Relaxed structures from a DFT study of these cases:
- an O vacancy with added NH near the interface of amorphous HfO2 on amorphous In2O3
- an O vacancy near the interface of amorphous HfO2 on amorphous In2O3

They can include metastable forms and reference structures, such as a clean host or a free molecule. Learned potentials proposed many of the starting structures, and made any amorphous part.

A periodic cell (HHf40In52NO157, charge +1, net moment 1 μB), relaxed in r2SCAN:
251
Lattice="11 0 0 0 11 0 0 0 26.2338" pbc="T T T"
O 10.882 9.5 0.017
Hf 7.718 8.156 0.218
Hf 5.581 5.493 0.336
O 9.525 7.155 0.263
O 5.844 9.476 0.253
O 10.997 4.588 0.417
O 3.896 6.466 0.536
In 9.84 0.246 0.626
O 1.074 0.836 0.572
In 1.811 5.714 0.579
O 7.736 0.885 0.743
O 2.727 3.691 0.994
O 2.8 9.675 1.121
In 5.736 0.348 1.39
In 0.772 2.921 1.419
In 4.334 8.302 1.43
O 3.786 1.275 1.59
O 6.513 7.199 1.655
O 8.67 9.348 1.669
O 9.918 1.994 1.882
In 10.72 8.333 1.905
In 7.937 2.859 2.042
O 5.581 4.612 2.108
O 1.504 7.252 2.091
In 2.134 0.15 2.455
O 6.103 2.023 2.64
In 4.19 3.068 2.695
O 1.018 4.753 2.9
O 8.247 4.696 3.08
O 0.201 10.191 3.075
O 5.633 10.149 3.21
O 1.382 1.95 3.294
In 7.495 9.154 3.336
O 4.265 7.48 3.4
In 6.486 5.937 3.461
In 10.158 5.339 3.615
O 10.004 7.458 3.738
In 2.365 6.427 3.788
In 10.301 1.403 3.904
O 8.262 1.951 4.069
O 3.502 4.498 4.176
In 6.346 0.922 4.55
O 7.142 7.567 4.524
O 2.688 10.533 4.493
O 4.344 1.973 4.635
In 1.575 3.595 4.665
O 10.431 3.404 4.755
In 4.242 9.019 4.856
O 7.897 10.401 4.945
In 0.798 9.568 5.039
O 2.243 8.025 5.285
O 6.41 4.991 5.412
In 8.295 3.57 5.452
O 1.265 5.573 5.565
O 10.725 0.452 5.693
O 9.226 5.479 5.668
In 8.945 7.507 5.663
In 4.806 3.683 5.8
In 3.211 0.84 6.116
O 6.701 2.367 6.19
O 5.115 10.655 6.151
O 1.846 2.553 6.459
O 10.368 8.868 6.474
O 4.614 7.879 6.647
In 9.003 10.536 6.658
In 10.747 4.91 7.004
In 2.611 6.701 6.992
In 6.009 6.299 7.137
O 4.162 5.157 7.222
O 7.563 7.865 7.204
O 4.23 2.286 7.442
O 9.641 3.064 7.404
In 0.329 1.556 7.524
O 1.892 10.861 7.578
In 6.023 1.32 7.834
In 5.746 9.284 7.865
O 1.547 5 8.14
O 7.424 10.73 8.083
O 10.058 6.435 8.294
O 10.139 0.065 8.399
In 2.925 3.548 8.449
O 7.284 5.122 8.58
O 1.691 7.655 8.587
In 0.379 9.236 8.573
O 4.727 10.904 8.983
In 8.255 7.137 9.095
O 5.922 7.604 9.133
In 8.701 3.441 9.301
O 1.504 2.114 9.356
In 2.677 0.296 9.565
O 6.654 2.348 9.562
In 0.649 6.041 9.706
O 9.568 8.815 9.706
O 10.433 4.314 9.969
In 8.656 10.773 9.992
O 4.066 4.075 10.089
In 6.053 4.433 10.143
O 1.375 9.936 10.415
O 9.33 1.78 10.624
In 5.614 0.778 10.804
O 6.694 9.97 10.852
In 0.345 2.831 11.085
O 7.906 7.271 11.205
In 5.677 7.977 11.176
O 3.64 1.062 11.296
O 7.822 4.233 11.29
O 3.547 7.382 11.342
O 1.619 4.683 11.489
O 0.462 7.122 11.465
In 3.582 5.304 11.724
O 5.694 5.846 11.729
In 9.686 8.251 11.82
In 1.976 8.608 11.896
O 9.04 10.281 12.059
In 8.297 2.561 12.412
O 6.701 1.214 12.481
In 7.699 5.805 12.731
O 1.036 1.661 12.794
O 10.221 3.689 12.866
In 3.106 2.164 12.963
In 0.248 5.509 12.981
O 4.366 3.762 13.123
O 5.817 8.697 13.185
In 7.167 10.281 13.178
O 0.213 9.016 13.305
H 4.885 6.207 13.372
O 9.498 6.773 13.43
O 3.134 9.201 13.539
In 10.303 10.86 13.588
O 9.274 1.602 14.029
O 7.206 3.47 14.169
N 4.291 6.215 14.212
O 1.541 4.095 14.281
O 3.698 1.063 14.621
Hf 0.162 2.695 14.572
O 6.697 5.984 14.569
O 8.822 9.417 14.629
Hf 5.402 4.24 14.846
O 0.848 6.527 14.755
Hf 4.544 8.331 14.786
In 2.241 10.524 14.832
O 6.902 0.373 15.144
O 0.498 0.595 15.177
Hf 10.477 8.028 15.15
Hf 7.973 2.214 15.632
Hf 2.468 5.556 15.573
O 9.69 3.64 15.658
O 1.21 8.919 15.732
O 6.299 8.506 15.798
O 3.597 3.878 15.936
O 3.869 9.844 16.126
Hf 4.949 0.693 16.235
O 9.187 6.528 16.243
O 5.92 2.622 16.286
O 3.361 7.279 16.312
Hf 7.151 6.852 16.488
Hf 8.067 10.065 16.489
O 9.154 0.817 16.593
O 0.924 2.505 16.6
O 5.728 5.347 16.717
O 10.001 9.28 16.878
Hf 9.402 4.748 17.29
Hf 0.107 0.848 17.422
O 1.768 5.115 17.364
Hf 2.25 8.574 17.41
O 8.058 3.24 17.495
O 6.26 10.751 17.492
O 3.657 1.222 17.65
Hf 2.58 3.157 17.678
O 7.804 8.372 17.793
O 1.49 10.459 17.902
Hf 6.272 4.008 18.049
O 0.66 7.512 18.126
O 7.663 5.637 18.266
O 4.415 3.488 18.567
O 10.634 4.492 18.778
Hf 9.918 8.646 18.835
O 8.5 10.39 18.808
O 10.075 1.61 19.042
O 1.497 1.723 18.964
Hf 6.576 9.698 19.141
O 3.166 9.089 19.205
Hf 2.926 0.189 19.4
Hf 1.209 5.872 19.394
O 5.828 7.865 19.377
O 2.14 3.941 19.642
O 3.143 6.329 19.564
O 9.064 7.218 19.915
O 4.968 10.74 19.925
O 6.143 4.496 20.109
Hf 0.24 2.97 20.152
Hf 7.146 6.433 20.24
O 10.506 9.934 20.259
Hf 8.951 0.618 20.43
Hf 4.101 3.69 20.544
Hf 4.029 7.712 20.523
O 7.21 1.818 20.588
O 0.51 7.452 20.652
O 3.671 1.728 20.788
O 7.205 10.258 21.056
O 0.291 4.938 21.189
O 1.931 10.779 21.217
O 9.586 2.508 21.349
O 8.441 5.151 21.292
O 5.48 6.687 21.519
Hf 5.639 0.793 21.554
Hf 0.853 9.125 21.746
Hf 7.46 3.506 21.838
Hf 9.904 6.549 21.854
O 1.101 2.496 21.996
O 3.204 4.746 21.988
O 7.807 7.606 22
O 2.785 8.089 22.054
O 5.381 2.864 22.158
O 9.331 0.142 22.376
O 10.018 8.543 22.646
O 4.26 10.942 22.732
Hf 2.477 1.083 22.834
Hf 8.057 9.576 22.892
Hf 1.326 4.463 23.036
O 6.466 4.803 23.194
O 0.656 6.475 23.216
Hf 10.236 1.804 23.295
Hf 6.496 6.82 23.394
O 6.789 0.338 23.505
O 8.214 2.789 23.519
Hf 4.449 4.415 23.627
O 6.17 8.851 23.635
O 0.816 0.614 23.821
O 3.001 2.839 23.821
O 1.163 9.054 23.83
O 9.213 6.296 23.898
O 10.758 3.675 24.011
O 4.573 6.451 23.981
Hf 2.634 7.326 24.017
O 2.509 5.242 24.517
Hf 5.035 10.315 24.538
Hf 10.482 7.886 24.693
O 8.589 9.028 24.805
O 3.144 0.441 24.87
O 3.537 8.926 24.916
O 9.364 1.129 25.021
Hf 7.44 1.788 25.11
In 9.409 4.775 25.345
O 6.9 6.566 25.427
O 4.996 3.891 25.513
O 5.496 1.136 25.582
O 1.291 7.387 25.615
Hf 1.796 10.095 25.574
In 3.554 2.251 25.881
O 7.849 3.611 26.193

A periodic cell (HHf40In52NO157, charge +1, net moment 1 μB), relaxed in r2SCAN:
251
Lattice="11 0 0 0 11 0 0 0 26.2338" pbc="T T T"
O 10.881 9.494 0.01
Hf 7.716 8.133 0.228
Hf 5.559 5.497 0.327
O 9.523 7.164 0.288
O 5.825 9.471 0.266
O 10.972 4.571 0.404
O 3.867 6.457 0.524
O 1.054 0.848 0.562
In 1.786 5.694 0.604
In 9.828 0.231 0.651
O 7.725 0.867 0.75
O 2.708 3.685 0.993
O 2.777 9.698 1.11
In 5.718 0.351 1.394
In 0.747 2.91 1.402
In 4.287 8.3 1.405
O 3.774 1.286 1.594
O 6.478 7.185 1.63
O 8.653 9.349 1.673
O 9.887 1.996 1.898
In 10.719 8.338 1.899
In 7.914 2.883 2.044
O 5.571 4.616 2.102
O 1.516 7.275 2.075
In 2.109 0.17 2.448
O 6.091 2.027 2.641
In 4.18 3.085 2.695
O 0.996 4.78 2.883
O 8.233 4.741 3.033
O 0.182 10.209 3.051
O 5.602 10.189 3.239
O 1.354 1.976 3.286
In 7.471 9.216 3.34
In 6.471 5.964 3.448
O 4.248 7.518 3.39
In 10.132 5.361 3.597
In 2.352 6.466 3.787
O 10.049 7.483 3.755
In 10.273 1.466 3.926
O 8.235 2.03 4.103
O 3.492 4.537 4.164
O 7.162 7.597 4.487
O 2.655 10.589 4.5
In 6.32 0.979 4.577
In 1.572 3.629 4.644
O 4.328 2.025 4.652
O 10.426 3.456 4.792
In 4.21 9.077 4.833
O 7.874 10.465 4.943
In 0.763 9.603 5.016
O 2.218 8.075 5.272
O 6.385 5.042 5.414
In 8.262 3.622 5.502
O 9.201 5.519 5.648
O 1.281 5.612 5.558
In 8.948 7.548 5.649
O 10.701 0.494 5.694
In 4.772 3.743 5.818
In 3.179 0.897 6.135
O 6.667 2.422 6.226
O 5.07 10.717 6.167
O 1.82 2.594 6.439
O 10.351 8.924 6.472
O 4.591 7.942 6.62
In 8.975 10.581 6.663
In 10.749 4.949 6.954
In 2.599 6.766 6.986
In 5.992 6.376 7.132
O 4.149 5.228 7.24
O 7.558 7.924 7.173
In 0.306 1.629 7.526
O 4.191 2.364 7.475
O 9.628 3.146 7.461
O 1.871 10.939 7.624
In 5.695 9.383 7.844
In 5.993 1.415 7.899
O 1.519 5.044 8.14
O 7.387 10.802 8.076
O 10.031 6.442 8.263
O 10.104 0.145 8.394
In 2.937 3.648 8.526
O 7.261 5.192 8.603
O 1.663 7.726 8.57
In 0.387 9.344 8.557
O 4.697 0.002 9.044
In 8.251 7.206 9.061
O 5.899 7.707 9.082
O 1.47 2.211 9.361
In 8.696 3.563 9.367
In 2.663 0.424 9.616
O 6.619 2.435 9.621
In 0.624 6.112 9.674
O 9.57 8.874 9.667
In 8.626 10.846 9.981
O 10.39 4.445 10.134
O 4.021 4.216 10.173
In 6.017 4.521 10.173
O 1.333 10.057 10.418
O 9.312 1.86 10.641
In 5.573 0.894 10.894
O 6.682 10.09 10.858
In 0.345 2.871 11.11
In 5.671 8.088 11.114
O 7.875 7.356 11.155
O 3.528 7.516 11.208
O 3.596 1.263 11.355
O 7.765 4.315 11.378
O 0.473 7.165 11.446
O 1.641 4.676 11.575
O 5.658 5.983 11.671
In 9.672 8.275 11.777
In 1.969 8.712 11.849
In 3.595 5.439 11.889
O 9.067 10.311 12.02
O 6.72 1.275 12.544
In 8.303 2.641 12.467
O 0.952 1.558 12.779
In 7.526 5.962 12.757
O 10.239 3.656 12.933
In 0.149 5.515 12.895
In 3.037 2.326 13.088
O 5.893 8.721 13.139
O 4.439 3.857 13.225
In 7.236 10.33 13.184
O 0.22 9.005 13.273
O 9.42 6.8 13.374
O 3.208 9.337 13.441
In 10.457 10.938 13.396
N 3.411 6.589 13.798
H 2.559 7.161 13.772
O 9.266 1.545 14.041
O 1.653 3.854 14.243
O 7.288 3.502 14.284
O 6.36 6.071 14.538
Hf 0.141 2.616 14.613
Hf 4.604 8.26 14.642
O 8.823 9.381 14.604
O 3.686 1.1 14.664
O 0.636 6.311 14.805
In 2.267 10.502 14.832
Hf 5.484 4.179 14.913
Hf 10.434 8.009 15.105
O 6.914 0.33 15.157
O 0.493 0.517 15.181
Hf 2.341 5.411 15.544
O 1.26 8.782 15.642
Hf 8.004 2.136 15.677
O 9.729 3.569 15.715
O 6.316 8.488 15.769
O 3.628 3.883 15.962
O 3.907 9.737 16.045
Hf 4.971 0.621 16.219
O 9.086 6.462 16.186
O 3.415 7.099 16.193
O 5.95 2.542 16.321
Hf 7.099 6.817 16.491
Hf 8.079 9.98 16.466
O 9.177 0.738 16.618
O 0.965 2.423 16.612
O 5.77 5.251 16.762
O 10.011 9.165 16.857
Hf 9.39 4.723 17.301
Hf 2.313 8.472 17.318
Hf 0.135 0.772 17.422
O 1.729 5.027 17.375
O 8.094 3.177 17.534
O 6.281 10.698 17.503
O 3.68 1.135 17.648
Hf 2.617 3.08 17.689
O 7.786 8.314 17.78
O 1.523 10.357 17.83
Hf 6.313 3.926 18.102
O 0.718 7.447 18.093
O 7.672 5.581 18.303
O 4.445 3.399 18.583
O 10.622 4.45 18.789
Hf 9.978 8.584 18.847
O 8.539 10.303 18.817
O 1.517 1.629 18.968
O 10.095 1.55 19.041
O 3.19 9.003 19.137
Hf 6.604 9.63 19.133
Hf 2.945 0.097 19.381
Hf 1.224 5.811 19.378
O 5.834 7.8 19.364
O 2.151 3.866 19.629
O 3.162 6.255 19.557
O 9.06 7.195 19.918
O 4.971 10.644 19.939
Hf 0.248 2.912 20.14
O 6.147 4.445 20.141
O 10.553 9.899 20.249
Hf 7.151 6.388 20.251
Hf 8.962 0.566 20.423
Hf 4.033 7.66 20.504
O 7.217 1.774 20.577
Hf 4.115 3.621 20.553
O 0.497 7.418 20.608
O 3.692 1.657 20.781
O 7.221 10.213 21.052
O 0.31 4.893 21.179
O 1.965 10.707 21.212
O 9.596 2.459 21.346
O 8.456 5.105 21.297
Hf 5.649 0.733 21.547
O 5.479 6.657 21.522
Hf 0.869 9.07 21.743
Hf 7.468 3.46 21.84
Hf 9.916 6.506 21.849
O 1.112 2.441 21.982
O 3.217 4.698 21.977
O 7.81 7.561 22.009
O 2.786 8.035 22.042
O 5.39 2.808 22.166
O 9.343 0.095 22.369
O 10.023 8.5 22.639
O 4.27 10.901 22.737
Hf 2.495 1.042 22.82
Hf 8.061 9.535 22.892
Hf 1.34 4.421 23.02
O 6.469 4.769 23.188
O 0.673 6.442 23.184
Hf 10.246 1.753 23.292
Hf 6.49 6.79 23.398
O 6.799 0.301 23.505
O 8.232 2.76 23.525
Hf 4.452 4.381 23.626
O 6.168 8.819 23.64
O 0.833 0.565 23.817
O 3.002 2.806 23.81
O 1.163 9.012 23.83
O 9.237 6.257 23.906
O 10.777 3.624 23.999
O 4.574 6.418 23.993
Hf 2.627 7.288 24.021
O 2.511 5.207 24.5
Hf 5.035 10.285 24.548
Hf 10.475 7.856 24.698
O 8.585 8.992 24.803
O 3.151 0.426 24.867
O 3.525 8.902 24.923
O 9.371 1.086 25.022
Hf 7.444 1.746 25.109
In 9.402 4.702 25.306
O 6.909 6.538 25.425
O 4.985 3.875 25.519
O 5.494 1.118 25.578
O 1.269 7.332 25.606
Hf 1.78 10.098 25.55
In 3.545 2.241 25.879
O 7.845 3.57 26.181

A periodic cell (HHf40In52NO157, charge +2), relaxed in r2SCAN:
251
Lattice="11 0 0 0 11 0 0 0 26.2338" pbc="T T T"
Hf 7.717 8.117 0.207
Hf 5.583 5.467 0.3
O 9.523 7.157 0.28
O 5.816 9.463 0.26
O 10.947 4.567 0.39
In 1.789 5.662 0.545
O 3.88 6.417 0.498
O 1.029 0.839 0.56
In 9.811 0.219 0.666
O 7.699 0.878 0.756
O 2.682 3.667 0.978
O 2.754 9.689 1.103
In 4.256 8.279 1.335
In 5.688 0.346 1.385
In 0.716 2.901 1.389
O 3.748 1.278 1.581
O 6.477 7.158 1.579
O 8.652 9.368 1.629
O 9.863 1.997 1.91
In 10.738 8.325 1.857
In 7.88 2.876 2.028
O 1.527 7.236 2.028
O 5.572 4.601 2.082
In 2.086 0.167 2.439
O 6.065 2.018 2.642
In 4.17 3.081 2.666
O 0.948 4.744 2.866
O 0.179 10.178 3.024
O 8.164 4.712 3.139
O 5.581 10.198 3.233
O 1.31 1.963 3.289
O 4.288 7.48 3.348
In 7.475 9.277 3.291
In 6.304 6.054 3.425
In 10.107 5.378 3.557
In 2.357 6.447 3.732
O 10.024 7.482 3.692
In 10.242 1.5 3.956
O 8.21 2.029 4.085
O 3.476 4.548 4.115
O 7.116 7.658 4.426
O 2.643 10.596 4.497
In 6.298 0.988 4.584
O 4.294 2.045 4.634
In 1.57 3.617 4.609
In 4.217 9.085 4.781
O 10.398 3.491 4.861
O 7.883 10.482 4.92
In 0.752 9.596 4.988
O 2.226 8.071 5.188
In 8.117 3.765 5.289
O 6.303 5.123 5.376
O 1.281 5.619 5.505
O 9.175 5.575 5.642
In 8.891 7.596 5.556
O 10.708 0.5 5.701
In 4.741 3.758 5.795
In 3.178 0.909 6.126
O 5.067 10.738 6.12
O 6.647 2.502 6.192
O 1.823 2.626 6.433
O 10.333 8.904 6.438
O 4.569 7.977 6.598
In 8.979 10.583 6.647
In 10.754 4.878 6.823
In 2.587 6.775 6.899
In 5.949 6.41 7.138
O 7.548 7.962 7.127
O 4.101 5.252 7.187
In 0.312 1.658 7.548
O 4.193 2.377 7.459
O 9.784 3.179 7.647
O 1.877 10.978 7.638
In 5.678 9.456 7.8
In 6.034 1.513 7.919
O 7.393 10.864 8.038
O 1.468 5.067 8.112
O 10.108 0.148 8.394
O 9.801 6.038 8.433
O 1.571 7.749 8.424
In 2.91 3.674 8.467
In 0.438 9.45 8.544
O 7.187 5.248 8.583
O 4.706 0.025 9.031
In 8.188 7.292 9.026
O 5.894 7.791 9.05
O 1.488 2.229 9.373
In 8.983 4.015 9.415
In 0.573 6.246 9.549
In 2.706 0.463 9.633
O 9.645 8.815 9.608
O 6.532 2.408 9.71
In 8.642 10.951 9.95
O 4.041 4.307 10.054
In 6.064 4.456 10.156
O 1.421 10.032 10.41
O 9.373 1.998 10.59
O 10.633 4.631 10.567
O 6.749 10.163 10.829
In 5.558 0.909 10.92
O 7.88 7.403 11.133
In 5.711 8.102 11.08
In 0.393 2.749 11.163
O 7.87 4.398 11.325
O 3.601 7.483 11.342
O 3.595 1.331 11.381
O 0.594 7.123 11.422
O 5.702 5.962 11.658
In 9.731 8.267 11.711
In 3.631 5.437 11.771
O 1.884 4.304 11.945
In 2.033 8.698 11.874
O 9.172 10.331 11.93
In 8.347 2.689 12.425
O 6.754 1.351 12.538
In 0.103 5.427 12.726
O 0.933 1.455 12.824
In 7.525 6.007 12.767
O 10.258 3.571 13.022
In 2.978 2.469 13.069
O 6.041 8.809 13.06
In 7.364 10.439 13.132
O 4.355 4.071 13.322
O 9.43 6.809 13.314
O 0.266 8.95 13.251
O 3.314 9.34 13.41
In 10.477 10.875 13.426
O 9.207 1.484 14.023
O 7.271 3.611 14.278
O 1.629 3.658 14.421
O 6.291 6.228 14.546
O 3.688 1.158 14.637
H 2.547 7.49 14.563
Hf 4.871 8.391 14.576
O 8.903 9.44 14.55
Hf 0.084 2.488 14.672
O 0.612 6.244 14.677
N 3.354 6.884 14.792
In 2.342 10.492 14.807
Hf 5.46 4.264 14.96
Hf 10.473 7.968 15.043
O 6.907 0.341 15.137
O 0.514 0.412 15.221
Hf 7.975 2.163 15.643
Hf 2.176 5.224 15.558
O 1.352 8.686 15.614
O 9.704 3.531 15.729
O 6.499 8.566 15.764
O 4.045 9.744 15.957
O 3.632 3.883 16.056
Hf 4.974 0.658 16.191
O 9.109 6.434 16.169
O 5.944 2.577 16.299
O 3.354 6.964 16.287
Hf 8.103 10 16.445
Hf 7.164 6.826 16.521
O 9.174 0.77 16.594
O 0.909 2.343 16.683
O 5.786 5.297 16.781
O 10.039 9.164 16.817
Hf 9.401 4.68 17.322
O 1.572 4.939 17.392
Hf 2.212 8.427 17.413
Hf 0.097 0.701 17.457
O 8.071 3.164 17.541
O 6.296 10.72 17.487
O 3.651 1.098 17.633
Hf 2.6 3.012 17.725
O 7.838 8.311 17.809
O 1.514 10.289 17.844
Hf 6.302 3.926 18.104
O 0.645 7.404 18.107
O 7.694 5.576 18.298
O 4.449 3.344 18.601
Hf 9.909 8.573 18.82
O 8.539 10.32 18.792
O 10.562 4.404 18.86
O 1.51 1.568 19.012
O 10.08 1.526 19.058
O 3.219 8.993 19.134
Hf 6.595 9.643 19.116
O 5.841 7.798 19.344
Hf 2.955 0.073 19.401
Hf 1.188 5.754 19.405
O 3.117 6.281 19.447
O 2.149 3.833 19.639
O 9.072 7.166 19.926
O 4.981 10.653 19.932
O 6.149 4.429 20.133
Hf 0.237 2.866 20.162
Hf 7.158 6.377 20.248
O 10.538 9.857 20.229
Hf 8.946 0.551 20.435
Hf 4.027 7.613 20.479
O 7.212 1.759 20.587
Hf 4.124 3.581 20.566
O 0.518 7.36 20.631
O 3.681 1.627 20.802
O 7.226 10.197 21.037
O 0.311 4.849 21.203
O 1.959 10.672 21.213
O 8.451 5.086 21.296
O 9.584 2.433 21.366
O 5.473 6.628 21.496
Hf 5.653 0.714 21.562
Hf 0.859 9.035 21.725
Hf 7.471 3.444 21.846
Hf 9.919 6.473 21.854
O 1.101 2.401 21.997
O 3.218 4.692 21.961
O 7.8 7.545 21.997
O 2.795 8.004 22.019
O 5.389 2.788 22.169
O 9.347 0.066 22.374
O 10.021 8.47 22.627
O 4.264 10.87 22.732
Hf 2.487 1.008 22.821
Hf 8.061 9.509 22.883
Hf 1.341 4.385 23.029
O 6.461 4.753 23.181
O 0.673 6.413 23.195
Hf 10.241 1.722 23.309
Hf 6.478 6.776 23.382
O 6.795 0.291 23.494
O 8.232 2.765 23.545
Hf 4.449 4.365 23.619
O 6.165 8.806 23.632
O 0.827 0.539 23.838
O 2.989 2.791 23.793
O 1.169 8.993 23.805
O 9.237 6.234 23.895
O 10.781 3.592 24.009
O 4.567 6.402 23.972
Hf 2.626 7.273 24.002
O 2.512 5.189 24.504
Hf 5.029 10.266 24.544
Hf 10.476 7.834 24.684
O 8.586 8.971 24.783
O 3.145 0.407 24.858
O 3.521 8.879 24.928
O 9.35 1.069 25.033
Hf 7.425 1.735 25.109
In 9.383 4.673 25.282
O 6.919 6.522 25.392
O 4.977 3.845 25.505
Hf 1.762 10.084 25.533
O 5.479 1.101 25.566
O 1.273 7.332 25.593
In 3.524 2.226 25.864
O 7.81 3.582 26.186
O 10.871 9.486 26.218

A periodic cell (HHf40In52NO157, charge +2), relaxed in r2SCAN:
251
Lattice="11 0 0 0 11 0 0 0 26.2338" pbc="T T T"
O 10.885 9.49 0.016
Hf 7.723 8.148 0.208
Hf 5.602 5.47 0.337
O 9.53 7.15 0.269
O 5.851 9.474 0.256
O 0.005 4.575 0.42
In 1.847 5.672 0.501
O 3.915 6.447 0.541
In 9.832 0.231 0.627
O 1.075 0.818 0.58
O 7.734 0.889 0.749
O 2.724 3.671 0.999
O 2.771 9.618 1.151
In 5.741 0.343 1.393
In 0.768 2.892 1.398
In 4.366 8.291 1.417
O 3.786 1.257 1.593
O 6.516 7.195 1.656
O 8.667 9.35 1.665
O 9.912 1.984 1.889
In 10.707 8.324 1.892
In 7.931 2.859 2.047
O 5.585 4.595 2.115
O 1.466 7.159 2.075
In 2.133 0.139 2.459
O 6.104 2.007 2.657
In 4.192 3.052 2.701
O 1 4.768 2.918
O 8.234 4.696 3.094
O 0.207 10.171 3.067
O 5.619 10.139 3.216
O 1.381 1.958 3.286
In 7.487 9.157 3.328
O 4.265 7.474 3.396
In 6.467 5.94 3.465
In 10.135 5.351 3.622
O 10.014 7.465 3.74
In 2.389 6.417 3.795
In 10.297 1.408 3.907
O 8.261 1.968 4.092
O 3.495 4.493 4.174
O 7.144 7.569 4.519
O 2.677 10.538 4.504
In 6.339 0.923 4.569
O 4.337 1.978 4.65
O 10.437 3.415 4.749
In 1.577 3.591 4.672
In 4.239 9.027 4.849
O 7.891 10.405 4.939
In 0.787 9.562 5.035
O 2.24 8.023 5.272
O 6.401 4.997 5.421
In 8.276 3.589 5.465
O 1.278 5.569 5.572
O 10.722 0.454 5.689
O 9.231 5.488 5.681
In 8.937 7.517 5.658
In 4.799 3.684 5.817
In 3.201 0.844 6.13
O 6.689 2.374 6.21
O 5.102 10.661 6.16
O 1.838 2.552 6.456
O 10.36 8.872 6.479
O 4.607 7.884 6.645
In 8.994 10.545 6.655
In 10.758 4.916 7.008
In 2.62 6.71 6.99
In 6.006 6.307 7.149
O 4.162 5.163 7.235
O 7.563 7.864 7.206
O 9.637 3.085 7.411
In 0.323 1.57 7.527
O 4.212 2.297 7.468
O 1.88 10.873 7.6
In 6.009 1.335 7.862
In 5.73 9.299 7.868
O 1.551 5.009 8.147
O 7.411 10.74 8.079
O 10.067 6.425 8.322
O 10.123 0.085 8.396
In 2.946 3.579 8.502
O 7.271 5.133 8.601
O 1.677 7.672 8.573
In 0.376 9.27 8.577
O 4.716 10.913 9.005
In 8.25 7.151 9.101
O 5.925 7.621 9.133
In 8.675 3.46 9.307
O 1.496 2.141 9.361
In 2.667 0.319 9.581
O 6.63 2.359 9.593
In 0.694 6.056 9.725
O 9.565 8.828 9.694
O 10.411 4.359 9.967
In 8.639 10.784 9.985
O 4.036 4.158 10.151
In 6.028 4.456 10.178
O 1.35 9.967 10.432
O 9.333 1.797 10.618
In 5.599 0.776 10.839
O 6.701 9.979 10.852
In 0.338 2.864 11.071
O 7.911 7.291 11.203
In 5.675 7.995 11.179
O 3.623 1.09 11.309
O 7.816 4.24 11.292
O 3.543 7.42 11.278
O 1.62 4.707 11.484
O 0.469 7.147 11.464
O 5.709 5.881 11.755
In 9.692 8.266 11.813
In 3.586 5.359 11.865
In 1.978 8.627 11.897
O 9.053 10.295 12.049
In 8.291 2.564 12.412
O 6.726 1.18 12.494
In 7.707 5.819 12.728
O 0.988 1.622 12.762
O 10.223 3.691 12.848
In 3.084 2.176 12.992
In 0.242 5.516 12.968
O 4.414 3.713 13.117
O 5.801 8.703 13.189
In 7.21 10.252 13.22
O 0.204 9.049 13.296
O 9.508 6.784 13.413
In 10.479 10.988 13.364
H 4.924 6.243 13.49
O 3.104 9.221 13.546
O 9.285 1.586 14.015
O 7.192 3.442 14.145
N 4.121 6.202 14.129
O 1.549 4.055 14.243
O 3.681 1.065 14.632
Hf 0.136 2.697 14.595
O 6.766 5.937 14.581
O 8.758 9.338 14.644
O 0.826 6.522 14.739
Hf 5.401 4.253 14.843
Hf 4.501 8.29 14.767
In 2.238 10.524 14.884
O 6.908 0.373 15.147
Hf 10.43 8.044 15.124
O 0.491 0.592 15.158
Hf 2.468 5.555 15.526
Hf 7.968 2.211 15.623
O 9.676 3.659 15.636
O 1.2 8.878 15.738
O 6.229 8.454 15.81
O 3.592 3.876 15.921
O 3.861 9.83 16.127
Hf 4.948 0.685 16.231
O 9.22 6.542 16.249
O 5.917 2.627 16.272
O 3.329 7.274 16.304
Hf 7.154 6.843 16.458
Hf 8.081 10.079 16.474
O 9.154 0.833 16.594
O 0.902 2.505 16.601
O 5.714 5.36 16.712
O 10.037 9.32 16.867
Hf 9.406 4.758 17.288
Hf 0.101 0.836 17.417
O 1.769 5.115 17.353
Hf 2.263 8.559 17.441
O 8.056 3.248 17.477
O 6.264 10.74 17.48
O 3.669 1.224 17.647
Hf 2.576 3.171 17.664
O 7.832 8.382 17.76
O 1.517 10.457 17.86
Hf 6.268 4.014 18.035
O 0.662 7.52 18.148
O 7.667 5.64 18.252
O 4.41 3.498 18.557
O 10.632 4.487 18.78
Hf 9.915 8.642 18.821
O 8.507 10.39 18.808
O 10.08 1.601 19.044
O 1.5 1.715 18.955
Hf 6.586 9.696 19.131
O 3.172 9.092 19.216
Hf 2.938 0.196 19.392
Hf 1.213 5.863 19.388
O 5.846 7.862 19.37
O 2.141 3.935 19.641
O 3.147 6.334 19.552
O 9.072 7.213 19.908
O 4.979 10.742 19.915
Hf 0.243 2.962 20.149
O 6.151 4.488 20.099
Hf 7.157 6.423 20.23
O 10.518 9.918 20.246
Hf 8.953 0.615 20.432
Hf 4.106 3.689 20.534
Hf 4.043 7.705 20.519
O 7.217 1.813 20.592
O 0.525 7.432 20.67
O 3.682 1.726 20.779
O 7.21 10.253 21.055
O 0.294 4.926 21.195
O 1.938 10.778 21.213
O 8.447 5.146 21.29
O 9.591 2.502 21.353
Hf 5.642 0.791 21.546
O 5.491 6.675 21.511
Hf 0.859 9.12 21.736
Hf 7.469 3.501 21.837
Hf 9.913 6.543 21.851
O 1.105 2.486 21.997
O 3.209 4.74 21.99
O 7.815 7.6 21.998
O 2.8 8.088 22.05
O 5.386 2.864 22.155
O 9.342 0.132 22.375
O 10.027 8.536 22.645
O 4.266 10.942 22.733
Hf 2.477 1.073 22.834
Hf 8.063 9.568 22.887
Hf 1.332 4.451 23.03
O 6.476 4.795 23.2
O 0.667 6.467 23.226
Hf 10.241 1.795 23.296
Hf 6.5 6.813 23.387
O 6.798 0.334 23.512
O 8.223 2.79 23.525
Hf 4.461 4.402 23.62
O 6.177 8.844 23.638
O 0.82 0.607 23.828
O 3.008 2.829 23.822
O 1.174 9.048 23.825
O 9.225 6.288 23.901
O 10.771 3.664 24.021
O 4.574 6.441 23.966
Hf 2.647 7.325 24.002
O 2.511 5.235 24.527
Hf 5.043 10.312 24.532
Hf 10.489 7.878 24.687
O 8.599 9.02 24.803
O 3.146 0.423 24.881
O 3.547 8.914 24.925
O 9.367 1.125 25.026
Hf 7.443 1.781 25.106
In 9.41 4.759 25.338
O 6.903 6.56 25.425
O 4.995 3.881 25.513
O 5.498 1.13 25.585
O 1.304 7.392 25.616
Hf 1.801 10.072 25.575
In 3.562 2.237 25.877
O 7.841 3.616 26.202
